Relaxed point defects in BaSm4SeSi3O12 (P-6)

Each is one defect in a periodic cell, named by the atoms that it adds and removes. Nearby atoms may have rearranged, and its site needn't be the most stable one. Unless it was free, the lattice is the bulk crystal's, which may come from another functional.

Se in place of one Ba atom (Ba3O48Se5Si12Sm16, charge -1, atomic moments summing to 0.7 μB), loosely relaxed in r2SCAN:
84
Lattice="9.8661 0 0 4.933 8.5443 0 0 0 13.9241" pbc="T T T"
Sm 8.598 2.225 0.002
Si 2.237 3.071 0
O 10.648 3.777 0.048
Sm 13.454 6.403 0.019
O 11.272 7.352 0.002
O 6.825 1.107 1.295
O 2.477 2.126 1.302
O 5.569 5.339 1.334
Se 9.352 4.714 1.522
Se 4.984 8.479 1.526
Sm 4.941 2.869 1.747
O 12.796 6.329 2.293
O 7.847 7.889 2.267
O 8.969 2.288 2.909
O 8.065 4.885 3.042
Sm 7.514 0.011 3.349
Sm 1.452 1.964 3.434
Sm 6.214 6.423 3.36
O 10.349 7.827 3.393
O 3.961 1.481 3.495
O 6.473 2.806 3.503
O 11.473 4.186 3.451
O 4.221 4.3 3.478
Si 12.736 5.225 3.483
Si 8.846 8.378 3.457
Si 7.999 3.318 3.681
O 12.614 6.137 4.83
O 8.078 7.757 4.77
Ba 9.924 5.731 5.066
Sm 4.931 2.859 5.241
O 8.479 3.5 5.185
Se 4.956 8.536 5.205
O 5.691 5.333 5.552
O 6.842 1.048 5.655
O 2.428 2.11 5.667
O 10.632 3.788 6.948
Sm 13.51 6.39 6.94
O 11.148 7.309 6.935
Sm 7.471 8.482 6.939
Si 6.123 0.365 6.959
O 4.62 1.047 6.97
Sm 8.576 2.247 7.044
Si 2.194 3.071 6.975
O 3.549 4.022 6.974
Si 6.518 5.13 6.957
O 7.863 6.006 6.959
O 6.57 3.487 7.14
O 5.572 5.54 8.241
O 6.79 0.987 8.33
O 2.413 2.176 8.334
Se 9.871 0.042 8.638
Sm 4.901 2.848 8.724
Ba 9.869 5.706 8.651
O 12.619 6.282 9.141
O 7.993 7.823 9.142
O 8.991 3.034 9.231
Sm 11.054 2.164 10.431
O 4.153 4.334 10.419
Si 12.699 5.295 10.438
Sm 6.17 6.481 10.422
Si 8.81 8.385 10.433
Sm 12.358 8.516 10.435
O 4.05 1.459 10.453
O 6.577 2.823 10.452
Si 8.062 3.491 10.494
O 11.357 4.376 10.486
O 7.924 5.11 10.468
O 10.28 7.688 10.46
O 12.644 6.32 11.698
O 7.957 7.825 11.698
O 8.953 3.075 11.794
Se 9.852 0.052 12.178
Sm 4.939 2.869 12.16
Ba 9.862 5.779 12.355
O 6.808 1.062 12.564
O 2.391 2.189 12.564
O 5.525 5.418 12.555
Si 6.136 0.386 13.909
O 4.624 1.037 13.901
O 6.622 3.507 13.855
O 3.548 4.044 13.918
Si 6.44 5.146 13.885
O 7.702 6.136 13.881
Sm 7.462 8.498 13.906

Se in place of one Ba atom (Ba3O48Se5Si12Sm16, charge -3, atomic moments summing to 0.6 μB), loosely relaxed in r2SCAN:
84
Lattice="9.8661 0 0 4.933 8.5443 0 0 0 13.9241" pbc="T T T"
O 4.646 1.055 0.008
Sm 7.569 8.439 0.017
Sm 13.319 6.27 0.177
O 5.477 5.394 1.15
Se 9.898 0.064 1.162
O 6.828 1.135 1.284
O 2.439 2.08 1.251
Sm 4.987 2.86 1.755
Se 11.114 5.027 2.017
O 8.844 2.744 2.251
O 7.775 7.926 2.301
O 13.414 6.704 2.595
Sm 5.99 6.448 3.249
Sm 11.153 2.386 3.387
O 4.464 4.529 3.356
O 7.633 4.96 3.369
O 10.284 8.03 3.351
Sm 7.444 0.096 3.494
O 3.782 1.601 3.479
Si 7.955 3.385 3.458
Si 12.832 5.375 3.541
Si 8.745 8.489 3.477
O 6.517 2.573 3.583
O 2.408 4.004 4.42
O 8.944 3.153 4.747
O 12.504 6.43 4.817
Ba 9.845 5.735 4.946
O 8.176 7.844 4.854
Se 0.14 0.105 5.035
Sm 4.524 3.07 5.167
O 5.387 5.521 5.735
O 7.052 0.805 5.8
O 2.363 1.996 5.908
Sm 8.575 2.264 6.849
O 6.484 3.448 6.824
O 4.637 1.104 6.912
Si 6.416 5.096 6.939
O 7.795 5.91 6.859
Sm 13.389 6.461 6.917
Sm 7.491 8.466 6.901
Si 6.086 0.334 7.02
O 10.539 3.774 6.963
O 10.972 7.271 7.003
Si 2.101 3.073 7.098
O 3.418 4.085 7.09
O 6.692 0.939 8.424
O 5.663 5.336 8.385
O 2.353 2.256 8.502
Se 9.846 0.05 8.661
Sm 4.888 2.842 8.682
Ba 9.801 5.656 8.655
O 8.711 3.187 8.926
O 8.047 7.759 9.105
O 12.583 6.265 9.178
Si 8.005 3.46 10.347
O 4.135 1.373 10.402
O 6.476 2.921 10.401
O 4 4.217 10.424
Sm 6.225 6.398 10.444
Si 8.839 8.313 10.419
O 11.246 4.373 10.525
Si 12.623 5.259 10.465
O 10.285 7.577 10.534
Sm 12.32 8.479 10.481
Sm 1.245 2.144 10.573
O 8.004 5.07 10.615
O 8.928 2.732 11.462
O 12.618 6.262 11.745
O 7.929 7.795 11.659
Sm 4.911 2.837 12.127
Se 4.931 8.451 12.279
O 5.573 5.316 12.421
O 6.779 1.069 12.525
O 2.561 2.003 12.506
Ba 9.896 5.701 12.506
O 10.558 3.404 13.543
Si 2.202 2.948 13.824
O 3.513 3.951 13.791
Si 6.438 5.147 13.793
Si 6.159 0.425 13.91
Sm 8.594 2.256 13.859
O 6.647 3.514 13.853
O 7.724 6.084 13.868
O 11.274 7.4 13.916

Se in place of one Sm atom (Ba4O48Se5Si12Sm15, charge +1), loosely relaxed in r2SCAN:
84
Lattice="9.8661 0 0 4.933 8.5443 0 0 0 13.9241" pbc="T T T"
O 7.734 6.116 0.077
O 4.681 1.078 0.166
O 7.112 0.868 1.2
O 5.412 5.317 1.202
O 2.303 2.094 1.282
Se 5.048 8.298 1.62
Ba 9.8 5.685 1.737
Sm 4.939 2.995 1.771
O 9.027 2.833 2.199
O 12.594 6.326 2.177
O 7.769 7.875 2.561
Se 6.241 6.987 3.149
O 10.311 7.886 3.223
Sm 7.467 0.009 3.449
O 3.922 1.591 3.492
Sm 11.137 2.209 3.451
O 6.617 2.61 3.483
Si 8.108 3.331 3.48
O 4.075 4.307 3.476
O 11.351 4.399 3.474
O 8.003 4.933 3.493
Si 12.694 5.342 3.469
Si 8.903 8.531 3.661
O 9.033 2.79 4.737
O 12.577 6.359 4.743
Se 5.368 8.239 4.957
O 8.479 7.952 5.069
Sm 4.92 3.052 5.219
Ba 9.805 5.671 5.25
O 7.14 0.789 5.729
O 2.267 2.1 5.677
O 5.414 5.332 5.784
O 4.747 1.201 6.878
Sm 13.44 6.333 6.942
Si 6.169 0.354 6.982
Sm 8.613 2.236 6.996
Si 2.116 3.045 7
O 6.68 3.475 6.959
O 10.548 3.767 7.015
O 3.438 4.017 6.971
Si 6.449 5.12 7.014
O 7.764 6.03 6.991
O 11.029 7.298 7.026
Sm 7.595 8.535 7.031
O 2.404 2.132 8.334
O 6.795 1.003 8.357
O 5.587 5.299 8.401
Se 4.929 8.514 8.413
Sm 4.941 2.849 8.715
Ba 9.83 5.687 8.693
O 8.977 2.954 9.205
O 12.641 6.262 9.161
O 7.945 7.815 9.22
Sm 11.052 2.119 10.401
O 6.566 2.762 10.447
O 11.363 4.309 10.432
O 7.895 5.052 10.43
Si 12.698 5.245 10.435
Sm 6.137 6.392 10.402
O 10.281 7.691 10.432
Sm 12.332 8.511 10.41
O 4.034 1.465 10.454
Si 8.045 3.43 10.453
O 4.149 4.293 10.462
Si 8.818 8.393 10.464
O 8.957 3.038 11.741
O 12.593 6.254 11.71
O 8.027 7.824 11.768
Sm 4.946 2.839 12.169
Ba 9.827 5.69 12.195
Se 14.766 8.543 12.252
O 6.717 1.004 12.516
O 5.612 5.363 12.5
O 2.368 2.104 12.562
Sm 2.578 0.017 13.832
Si 6.155 0.337 13.906
Sm 8.613 2.25 13.872
Si 2.141 3.047 13.886
O 6.7 3.506 13.914
O 10.595 3.807 13.906
O 3.494 3.976 13.885
Si 6.45 5.145 13.888
Sm 13.426 6.303 13.878
O 11.068 7.279 13.883

Se in place of one Sm atom (Ba4O48Se5Si12Sm15, charge +3), loosely relaxed in r2SCAN:
84
Lattice="9.8661 0 0 4.933 8.5443 0 0 0 13.9241" pbc="T T T"
Se 8.833 2.918 0.023
O 7.941 5.868 0.017
Sm 13.418 6.308 0.04
O 2.354 2.078 1.293
O 6.668 1.022 1.373
O 5.583 5.497 1.381
Sm 4.954 2.821 1.69
Ba 9.943 5.808 1.737
O 8.906 3.05 1.846
Se 9.803 0.124 2.073
O 8.004 7.778 2.148
O 12.649 6.271 2.209
Si 8.087 3.37 3.326
O 6.615 2.697 3.392
O 11.417 4.308 3.426
O 7.974 4.979 3.388
Sm 7.287 0.082 3.538
O 3.989 1.453 3.454
O 4.21 4.295 3.461
Si 12.75 5.261 3.483
Sm 6.192 6.308 3.543
O 10.239 7.683 3.535
Si 8.768 8.367 3.464
Sm 1.476 2.114 3.585
O 9.092 2.826 4.462
O 7.897 7.795 4.712
O 12.638 6.22 4.786
Sm 4.967 2.842 5.203
Ba 9.883 5.648 5.221
Se 4.928 8.503 5.227
O 6.776 1.036 5.614
O 2.495 2.112 5.637
O 5.623 5.325 5.603
Si 6.101 0.342 6.948
Sm 8.657 2.16 6.944
Si 2.216 3.065 6.941
O 6.726 3.446 6.923
O 10.611 3.714 6.878
O 3.562 4.012 6.94
Si 6.552 5.086 6.934
O 7.876 5.985 6.916
O 11.143 7.289 6.936
Sm 7.469 8.473 6.948
O 4.611 1.043 6.977
Sm 13.526 6.351 6.953
O 6.838 1.003 8.253
O 2.404 2.158 8.281
O 5.645 5.338 8.274
Sm 4.983 2.872 8.658
Ba 9.905 5.638 8.671
Se 4.937 8.518 8.827
O 12.629 6.163 9.082
O 7.98 7.693 9.082
O 9.051 3.019 9.161
O 3.927 1.448 10.331
Sm 7.322 0.055 10.396
Sm 1.316 2.176 10.354
O 6.642 2.619 10.402
Sm 6.197 6.341 10.403
O 10.221 7.714 10.416
Si 8.728 8.363 10.352
Si 8.119 3.318 10.468
O 4.371 4.433 10.536
Si 12.855 5.338 10.461
O 11.557 4.355 10.626
O 7.922 4.93 10.601
O 12.834 6.504 11.625
O 7.833 7.834 11.626
O 9.098 2.741 11.689
Sm 4.936 2.635 12.1
Ba 9.91 5.786 12.154
O 6.684 0.967 12.475
O 2.282 1.988 12.55
O 5.629 6.189 12.788
Se 9.522 0.594 13.705
O 6.266 3.672 13.68
O 3.343 4.028 13.796
Si 6.147 0.379 13.898
O 4.583 0.993 13.865
Si 2.148 2.922 13.86
O 10.496 3.677 13.88
Si 6.433 5.29 13.916
O 11.198 7.309 13.899
Sm 7.53 8.414 13.902

Se in place of one Sm atom (Ba4O48Se5Si12Sm15, charge -1), loosely relaxed in r2SCAN:
84
Lattice="9.8661 0 0 4.933 8.5443 0 0 0 13.9241" pbc="T T T"
Sm 2.434 0.021 0.001
Si 6.048 0.333 -0.001
O 4.513 0.992 0
Se 9.232 1.773 0.003
Si 2.353 3.165 0.002
O 6.56 3.57 0.004
O 3.875 3.832 0
O 11.363 4.517 0.001
Sm 13.316 6.172 0
O 2.357 2.222 1.337
O 5.574 5.593 1.332
O 6.552 0.922 1.439
Se 9.686 0.134 1.644
Sm 5.062 2.772 1.73
Ba 9.805 5.642 1.714
O 12.71 6.353 2.306
O 7.813 7.857 2.257
O 9.156 3.023 2.368
Sm 7.289 0.034 3.454
O 4.016 1.441 3.505
Sm 11.094 2.149 3.453
O 6.664 2.659 3.516
Si 8.116 3.403 3.545
O 11.452 4.33 3.472
O 4.26 4.354 3.482
O 7.853 5.016 3.505
Si 12.768 5.275 3.525
Sm 6.135 6.373 3.483
O 10.194 7.641 3.457
Si 8.735 8.369 3.505
O 7.963 7.785 4.812
O 8.964 3.067 4.893
O 12.62 6.194 4.856
Sm 4.929 2.829 5.212
Ba 9.87 5.679 5.246
Se 14.759 8.53 5.187
O 6.754 0.993 5.629
O 2.389 2.129 5.63
O 5.593 5.381 5.632
Si 6.064 0.341 6.963
O 4.573 1.043 6.962
Sm 8.606 2.168 6.961
Si 2.202 3.062 6.963
O 6.624 3.445 6.961
O 10.665 3.821 6.961
O 3.582 3.974 6.962
Si 6.504 5.09 6.961
O 7.842 5.966 6.961
Sm 13.522 6.355 6.962
O 11.101 7.293 6.962
Sm 7.412 8.507 6.963
O 6.753 0.991 8.298
O 2.389 2.129 8.296
O 5.594 5.385 8.289
Sm 4.928 2.826 8.711
Ba 9.87 5.679 8.679
Se 14.757 8.531 8.743
O 8.955 3.075 9.019
O 12.617 6.191 9.066
O 7.968 7.784 9.111
O 4.016 1.442 10.422
O 6.663 2.66 10.406
Si 8.116 3.401 10.373
O 4.261 4.353 10.438
O 7.855 5.014 10.424
Si 12.767 5.272 10.397
Sm 6.135 6.372 10.438
Si 8.735 8.369 10.421
Sm 7.289 0.035 10.479
Sm 11.099 2.141 10.478
O 11.453 4.324 10.453
O 10.193 7.64 10.474
O 9.157 3.01 11.544
O 12.711 6.35 11.616
O 7.805 7.861 11.665
Sm 5.067 2.778 12.195
Ba 9.806 5.636 12.21
Se 9.679 0.119 12.298
O 6.554 0.928 12.487
O 2.352 2.22 12.593
O 5.575 5.577 12.583
Si 6.46 5.198 13.923
O 7.812 6.092 13.921
O 11.135 7.278 13.921

Se in place of one Sm atom (Ba4O48Se5Si12Sm15, charge -3), loosely relaxed in r2SCAN:
84
Lattice="9.8661 0 0 4.933 8.5443 0 0 0 13.9241" pbc="T T T"
Sm 2.481 0.029 0.043
Sm 8.572 2.195 0.022
O 5.574 5.313 1.14
O 7.017 0.784 1.21
O 2.152 2.103 1.223
Ba 9.829 5.712 1.74
Se 4.977 8.373 1.782
Se 5.964 3.478 2.131
O 12.5 6.324 2.206
O 7.969 7.734 2.242
O 9.137 2.915 2.262
Sm 1.311 2.086 3.441
O 11.403 4.344 3.538
Sm 6.16 6.206 3.469
O 10.267 7.839 3.483
Si 8.737 8.377 3.525
Sm 12.386 8.533 3.48
O 3.703 1.442 3.612
Si 8.229 3.32 3.552
O 8.043 4.941 3.639
Si 12.609 5.426 3.553
O 6.903 2.327 3.737
O 4.151 4.759 3.799
O 9.185 2.971 4.834
O 12.384 6.466 4.806
O 8.04 7.671 4.83
Sm 4.848 2.927 4.947
Se 5.03 8.462 5.193
Ba 9.864 5.708 5.309
O 2.302 2.112 5.711
O 5.637 5.465 5.707
O 7.082 0.799 5.824
O 4.655 1.107 6.812
Sm 8.656 2.16 6.927
O 6.658 3.43 6.89
O 3.563 4.028 6.862
Sm 13.504 6.389 6.897
Sm 7.49 8.524 6.906
Si 6.103 0.344 7.025
Si 2.208 3.097 6.998
Si 6.526 5.069 7.004
O 10.663 3.848 7.056
O 7.868 5.94 7.053
O 11.01 7.29 7.102
O 5.615 5.303 8.347
O 6.66 1.008 8.418
O 2.474 2.207 8.351
Sm 4.945 2.841 8.696
Ba 9.855 5.674 8.75
Se 14.775 8.542 8.668
O 12.652 6.126 9.044
O 8.877 3.054 9.078
O 8.046 7.857 9.087
Si 8.028 3.403 10.427
Si 12.749 5.254 10.413
Sm 6.131 6.456 10.441
Si 8.783 8.402 10.432
Sm 7.37 0.056 10.503
O 4.027 1.473 10.477
Sm 11.086 2.117 10.493
O 6.561 2.702 10.467
O 4.2 4.296 10.484
O 11.409 4.323 10.508
O 7.846 5.026 10.49
O 10.254 7.701 10.516
O 9.046 2.916 11.601
O 12.672 6.376 11.593
O 7.847 7.822 11.63
Ba 9.806 5.67 12.199
Se 9.821 0.056 12.268
Sm 4.898 2.797 12.311
O 5.517 5.611 12.52
O 6.773 0.997 12.559
O 2.359 2.143 12.556
O 6.947 3.684 13.33
O 3.327 4.147 13.736
Si 6.538 5.2 13.716
O 4.595 0.846 13.805
O 11.144 7.203 13.826
Si 6.113 0.274 13.89
Si 2.088 3.104 13.875
O 10.49 3.8 13.862
O 7.81 6.166 13.897
Sm 13.456 6.394 13.904

Se in place of one Sm atom (Ba4O48Se5Si12Sm15, charge -5), loosely relaxed in r2SCAN:
84
Lattice="9.8661 0 0 4.933 8.5443 0 0 0 13.9241" pbc="T T T"
Sm 2.485 0.069 0.003
Si 6.211 0.463 0.002
O 4.637 0.978 0.034
O 6.588 3.436 0.018
O 7.782 6.071 0.003
Sm 3.615 6.221 0.036
O 11.347 7.422 0.04
O 11.684 4.863 0.093
O 2.487 2.277 1.347
O 6.715 1.086 1.421
O 5.618 5.36 1.352
Ba 9.903 5.741 1.642
Sm 5.001 2.828 1.702
Se 5.044 8.397 1.701
O 8.032 7.811 2.201
O 12.714 6.396 2.421
O 8.966 2.368 3.081
O 7.97 4.963 3.216
Sm 7.536 0.22 3.301
Sm 1.351 2.019 3.314
O 11.317 4.305 3.408
Sm 6.172 6.383 3.384
O 3.975 1.439 3.5
O 4.115 4.278 3.472
O 10.357 7.748 3.493
Si 8.858 8.365 3.487
O 6.459 2.83 3.595
Si 12.669 5.237 3.552
Si 7.962 3.427 3.753
O 8.023 7.76 4.759
O 12.545 5.987 4.977
Sm 4.819 2.855 5.214
Ba 9.852 5.724 5.24
Se 4.933 8.529 5.242
O 8.428 3.554 5.284
O 6.811 0.979 5.632
O 2.365 2.141 5.589
O 5.565 5.381 5.602
O 4.573 0.994 6.943
Si 2.141 3.033 6.95
O 6.35 3.391 6.944
O 7.745 6.008 6.949
Si 6.088 0.35 6.959
Sm 8.5 2.182 6.983
O 10.601 3.774 6.968
O 3.491 3.982 6.97
Si 6.45 5.043 6.955
Sm 13.509 6.354 6.977
O 11.099 7.298 6.963
Sm 7.403 8.465 6.97
O 2.364 2.073 8.249
O 6.791 0.985 8.297
O 5.56 5.375 8.302
O 8.347 3.642 8.599
Sm 4.768 2.841 8.698
Ba 9.851 5.723 8.689
Se 4.952 8.509 8.672
O 12.551 6.075 9.015
O 8.009 7.723 9.154
Si 7.909 3.425 10.129
O 6.375 2.945 10.306
O 3.947 1.441 10.393
O 4.092 4.291 10.446
Si 12.645 5.235 10.398
O 10.33 7.756 10.39
Si 8.83 8.371 10.417
O 11.297 4.296 10.479
Sm 6.209 6.307 10.51
Sm 7.53 0.129 10.58
O 8.813 2.204 10.649
Sm 1.206 2.035 10.812
O 8.041 4.92 10.759
O 12.635 6.337 11.586
O 8.03 7.819 11.721
Sm 4.996 2.816 12.208
Se 5.021 8.277 12.202
Ba 9.953 5.81 12.294
O 6.668 1.035 12.469
O 2.607 2.219 12.603
O 5.632 5.318 12.552
Se 9.747 2.845 13.589
Si 2.205 3.25 13.913
O 3.87 3.83 13.915
Si 6.527 5.051 13.917

Se in place of one Sm atom (Ba4O48Se5Si12Sm15, charge +2, atomic moments summing to 0.7 μB), loosely relaxed in r2SCAN:
84
Lattice="9.8661 0 0 4.933 8.5443 0 0 0 13.9241" pbc="T T T"
Se 8.811 3.076 0.036
O 10.637 3.743 0.002
O 2.401 2.056 1.319
O 5.556 5.523 1.327
O 6.648 0.939 1.408
Sm 4.956 2.755 1.704
Ba 9.914 5.822 1.721
O 8.905 3.134 1.883
Se 9.81 0.112 2.074
O 12.624 6.233 2.149
O 8.013 7.786 2.174
Si 8.08 3.408 3.33
O 6.618 2.704 3.402
O 4.203 4.295 3.439
O 11.403 4.313 3.437
O 7.933 5.016 3.423
Si 12.741 5.259 3.446
Sm 7.295 0.077 3.544
O 3.997 1.443 3.487
Sm 6.156 6.346 3.517
Si 8.768 8.358 3.496
Sm 1.449 2.116 3.58
O 10.239 7.672 3.567
O 9.075 2.876 4.489
O 12.661 6.245 4.735
O 7.887 7.797 4.738
Sm 4.958 2.855 5.203
Ba 9.873 5.647 5.228
Se 14.789 8.531 5.297
O 6.774 1.059 5.618
O 2.478 2.115 5.646
O 5.6 5.343 5.598
Si 6.097 0.356 6.944
Sm 8.644 2.182 6.935
O 6.694 3.46 6.924
O 10.614 3.73 6.886
O 3.555 4.017 6.94
Si 6.528 5.1 6.928
O 7.856 5.991 6.916
Sm 13.508 6.361 6.937
O 11.144 7.305 6.907
O 4.605 1.051 6.966
Si 2.21 3.067 6.953
Sm 7.463 8.488 6.962
O 6.813 0.999 8.27
O 2.405 2.17 8.303
O 5.618 5.37 8.261
Sm 4.954 2.853 8.679
Ba 9.896 5.673 8.663
Se 4.929 8.535 8.916
O 12.601 6.18 9.048
O 9.034 3.035 9.095
O 8.003 7.739 9.074
Sm 7.292 0.061 10.435
O 3.968 1.45 10.392
Sm 1.315 2.188 10.412
O 6.653 2.662 10.396
Si 8.139 3.346 10.418
O 4.297 4.383 10.443
Si 12.819 5.333 10.412
Sm 6.171 6.305 10.401
Si 8.716 8.367 10.387
O 7.938 4.962 10.513
O 10.197 7.689 10.483
O 11.504 4.379 10.591
O 9.118 2.817 11.637
O 12.851 6.483 11.588
O 7.758 7.842 11.616
Sm 4.995 2.73 12.124
Ba 9.857 5.726 12.175
O 6.722 0.994 12.486
O 2.319 2.008 12.561
O 5.561 5.677 12.618
Se 9.629 0.394 13.655
O 4.62 1.03 13.843
O 3.499 3.929 13.833
O 11.186 7.293 13.846
Si 6.166 0.365 13.886
Si 2.202 2.924 13.89
O 6.494 3.552 13.868
Si 6.448 5.218 13.915
O 7.845 6.022 13.918
Sm 13.426 6.258 13.913
Sm 7.573 8.44 13.917

Se in place of one Sm atom (Ba4O48Se5Si12Sm15, charge -2, atomic moments summing to 0.7 μB), loosely relaxed in r2SCAN:
84
Lattice="9.8661 0 0 4.933 8.5443 0 0 0 13.9241" pbc="T T T"
Sm 2.41 0.028 0.041
Si 6.049 0.332 0.002
Si 2.358 3.171 0.02
Si 6.464 5.163 0.012
O 7.809 6.066 0.003
Sm 13.323 6.198 0.01
O 6.572 0.897 1.443
O 2.4 2.252 1.372
O 5.629 5.392 1.41
Sm 5.087 2.808 1.722
Ba 9.832 5.656 1.727
Se 4.893 8.423 1.834
O 12.597 6.256 2.246
O 7.974 7.832 2.188
O 9.177 2.997 2.394
Sm 7.359 0.005 3.44
O 4.04 1.444 3.497
Sm 1.218 2.103 3.46
O 6.67 2.688 3.514
Si 8.129 3.416 3.547
O 4.231 4.339 3.495
O 7.9 5.029 3.505
Si 12.739 5.253 3.516
Sm 6.136 6.386 3.511
O 10.247 7.647 3.528
Si 8.787 8.37 3.487
O 11.431 4.298 3.556
O 12.654 6.253 4.799
O 7.932 7.808 4.761
O 8.954 3.075 4.908
Sm 4.918 2.827 5.194
Se 9.834 0.002 5.316
Ba 9.865 5.674 5.255
O 6.752 0.988 5.621
O 2.388 2.122 5.64
O 5.568 5.414 5.633
Si 6.055 0.331 6.949
O 4.561 1.02 6.939
Sm 8.552 2.162 6.928
O 6.545 3.451 6.918
O 3.594 3.976 6.946
O 7.827 5.971 6.936
Si 2.212 3.069 6.964
O 10.698 3.858 6.973
Si 6.482 5.101 6.956
Sm 13.519 6.368 6.953
O 11.106 7.282 6.951
Sm 7.398 8.506 6.957
O 6.724 0.978 8.293
O 2.411 2.141 8.304
O 5.592 5.428 8.288
Sm 4.918 2.815 8.698
Ba 9.859 5.699 8.693
Se 9.805 0.061 8.827
O 8.686 3.311 8.79
O 12.616 6.162 9.042
O 7.989 7.784 9.096
Si 8.041 3.443 10.259
O 4.01 1.426 10.415
O 6.619 2.651 10.384
O 4.273 4.357 10.44
Si 12.774 5.271 10.389
Si 8.731 8.352 10.427
Sm 7.289 0.061 10.525
Sm 1.332 2.099 10.543
O 11.472 4.312 10.472
O 7.772 5.038 10.506
Sm 6.072 6.406 10.495
O 10.186 7.625 10.528
O 9.195 2.952 11.26
O 12.756 6.374 11.587
O 7.756 7.88 11.649
Sm 5.046 2.755 12.197
Ba 9.773 5.565 12.212
Se 9.66 0.152 12.38
O 6.562 0.943 12.496
O 2.414 2.216 12.611
O 5.541 5.647 12.654
O 6.566 3.54 13.827
O 4.523 1.001 13.921
Se 9.307 1.903 13.921
O 3.879 3.85 13.918
O 11.373 4.526 13.91
O 11.118 7.275 13.881

Se in place of one Sm atom (Ba4O48Se5Si12Sm15, charge -4, atomic moments summing to 0.7 μB), loosely relaxed in r2SCAN:
84
Lattice="9.8661 0 0 4.933 8.5443 0 0 0 13.9241" pbc="T T T"
Sm 2.507 0.03 0.018
O 4.632 0.99 0.015
O 11.559 4.738 0.03
Si 6.507 5.091 0.007
O 7.812 6.05 0.013
Sm 13.422 6.207 0.031
O 11.295 7.393 0.016
O 2.469 2.241 1.324
O 6.719 1.067 1.403
O 5.629 5.33 1.389
Sm 5.027 2.836 1.705
Ba 9.915 5.762 1.692
Se 5.047 8.359 1.73
O 8.079 7.814 2.169
O 12.657 6.34 2.36
O 8.987 2.366 3.077
O 7.985 4.949 3.217
Sm 7.528 0.232 3.325
Sm 1.365 1.991 3.352
O 11.337 4.268 3.432
O 3.964 1.447 3.493
O 4.142 4.293 3.472
Si 12.675 5.226 3.539
Sm 6.179 6.331 3.452
O 10.364 7.761 3.516
Si 8.864 8.37 3.477
O 6.476 2.806 3.584
Si 7.976 3.414 3.757
O 8.002 7.76 4.73
O 12.566 6.018 4.942
Sm 4.825 2.851 5.214
Ba 9.86 5.713 5.24
Se 9.858 0.001 5.267
O 8.425 3.543 5.292
O 6.806 0.985 5.629
O 2.368 2.116 5.627
O 5.563 5.379 5.637
O 6.335 3.379 6.935
O 7.753 6.023 6.93
Si 6.091 0.342 6.951
O 4.575 0.988 6.955
Sm 8.496 2.195 7.003
Si 2.139 3.03 6.971
O 10.591 3.757 6.997
O 3.485 3.983 6.972
Si 6.472 5.034 6.984
Sm 13.521 6.352 6.972
O 11.101 7.289 6.958
Sm 7.409 8.445 6.955
O 6.809 0.968 8.287
O 2.368 2.098 8.297
O 5.591 5.359 8.339
O 8.246 3.742 8.559
Sm 4.792 2.853 8.695
Ba 9.865 5.734 8.689
Se 4.98 8.493 8.707
O 12.571 6.08 9.023
O 8.027 7.721 9.139
Si 7.892 3.445 10.097
O 6.412 2.815 10.318
O 3.941 1.432 10.39
Si 12.683 5.253 10.409
O 10.324 7.753 10.44
Si 8.823 8.363 10.413
O 8.908 2.28 10.535
O 4.129 4.296 10.466
O 11.333 4.311 10.502
Sm 7.513 0.204 10.55
Sm 1.325 2.037 10.645
Sm 6.18 6.397 10.552
O 7.937 4.922 10.781
O 12.696 6.363 11.595
O 7.959 7.811 11.687
Sm 5 2.797 12.198
Ba 9.913 5.788 12.252
Se 4.942 8.524 12.356
O 6.67 1.033 12.476
O 2.614 2.214 12.563
O 5.585 5.497 12.619
Se 9.71 2.725 13.557
Si 6.196 0.444 13.918
Si 2.25 3.189 13.886
O 6.564 3.475 13.865
O 3.855 3.846 13.917

Se in place of one Si atom (Ba4O48Se5Si11Sm16, charge +2), loosely relaxed in r2SCAN:
84
Lattice="9.8661 0 0 4.933 8.5443 0 0 0 13.9241" pbc="T T T"
Si 6.117 0.366 0.017
O 6.635 3.478 0.025
O 10.585 3.735 0.045
Si 6.502 5.127 0.027
O 7.854 5.991 0.024
O 11.18 7.31 0.003
O 2.484 2.154 1.326
O 6.777 1.02 1.372
O 5.601 5.416 1.376
Se 9.847 0.109 1.698
Sm 4.854 2.848 1.672
Ba 9.938 5.759 1.671
O 8.943 3.079 2.165
O 12.664 6.24 2.212
O 7.945 7.799 2.212
O 3.998 1.441 3.481
Sm 1.548 2.033 3.481
O 6.567 2.753 3.482
Se 8.051 3.467 3.482
O 4.115 4.204 3.481
O 11.345 4.291 3.48
O 7.891 5.111 3.481
Si 12.704 5.213 3.481
Sm 6.088 6.602 3.481
O 10.279 7.687 3.48
Si 8.805 8.35 3.481
Sm 12.391 8.397 3.481
O 12.663 6.24 4.75
O 8.944 3.08 4.798
O 7.947 7.799 4.751
Se 9.849 0.109 5.259
Sm 4.854 2.847 5.289
Ba 9.939 5.76 5.29
O 6.776 1.019 5.59
O 2.484 2.155 5.636
O 5.6 5.417 5.586
Si 6.116 0.366 6.945
O 6.636 3.478 6.936
O 10.586 3.736 6.917
Si 6.502 5.127 6.934
O 7.855 5.991 6.938
O 4.609 1.037 6.979
Si 2.176 3.066 6.976
O 3.517 4.035 6.985
Sm 13.54 6.397 6.988
O 11.18 7.31 6.96
Sm 7.441 8.495 7.001
Sm 8.604 2.155 7.085
O 6.819 1.021 8.28
O 2.387 2.133 8.298
O 5.591 5.417 8.265
Sm 4.931 2.846 8.723
Ba 9.876 5.691 8.696
Se 4.933 8.536 8.675
O 8.981 3.01 9.169
O 12.645 6.274 9.163
O 7.975 7.796 9.162
O 3.987 1.472 10.443
Sm 1.235 2.103 10.443
O 6.585 2.723 10.444
Si 8.056 3.427 10.443
O 4.229 4.35 10.443
O 11.427 4.306 10.443
O 7.897 5.043 10.444
Si 12.742 5.268 10.443
Sm 6.161 6.424 10.442
O 10.281 7.721 10.442
Si 8.796 8.386 10.443
Sm 12.356 8.505 10.443
O 8.982 3.009 11.717
O 12.645 6.274 11.723
O 7.977 7.796 11.724
Sm 4.931 2.846 12.164
Ba 9.876 5.691 12.191
Se 4.934 8.535 12.21
O 6.82 1.02 12.607
O 2.387 2.133 12.588
O 5.59 5.417 12.621
Sm 8.602 2.158 13.801
O 4.61 1.037 13.908
Si 2.176 3.066 13.91
O 3.517 4.034 13.902
Sm 13.539 6.395 13.897
Sm 7.444 8.494 13.884
